Relaxed structures: Pnma Sb2S3(100) on Pnma MoO3(100)

1 cell of Sb2S3(100) on 3 of MoO3(100), with [010] along [001]; the film is strained by +1.6% and −1.4% in the plane and +0.0% along its normal. The learned potential PET-MAD placed the film on the substrate, for up to three pairs of terminations. DFT then relaxed up to 6 Å on each side of the interface, with the rest of the substrate held and the rest of the film rigid, and the same atoms of each slab alone.

The strained slab of Pnma Sb2S3(100) alone (24 S and 16 Sb atoms), relaxed in r2SCAN+rVV10:
40
Lattice="0 3.9015 0 -11.0606 0 0 0 0 35.84" pbc="T T F"
S -6.089 1.812 6.989
Sb -7.723 3.765 7.677
S -3.269 3.765 7.792
S -9.564 1.81 8.823
Sb -4.396 1.814 8.956
Sb -0.676 3.764 9.655
S -6.83 3.761 9.944
S -1.98 1.811 10.706
Sb -8.545 1.81 11.061
S -10.303 3.761 11.711
S -4.727 1.823 12.716
Sb -3.007 3.803 13.359
S -7.473 3.766 13.651
S -1.27 1.818 14.491
Sb -6.237 1.818 14.752
Sb -10.072 3.789 15.357
S -3.997 3.781 15.623
S -8.853 1.838 16.471
Sb -2.247 1.797 16.763
S -0.525 3.775 17.393
S -6.058 1.83 18.446
Sb -7.776 3.756 19.088
S -3.311 3.781 19.38
S -9.524 1.83 20.213
Sb -4.546 1.834 20.48
Sb -0.712 3.77 21.085
S -6.789 3.765 21.352
S -1.94 1.815 22.189
Sb -8.538 1.843 22.476
S -10.257 3.773 23.119
S -4.781 1.813 24.124
Sb -3.03 3.768 24.789
S -7.517 3.76 25.149
S -1.324 1.809 25.885
Sb -6.191 1.813 26.192
Sb -9.902 3.763 26.87
S -4.071 3.76 27.017
S -8.82 1.809 28.062
Sb -2.198 1.816 28.162
S -0.579 3.763 28.836
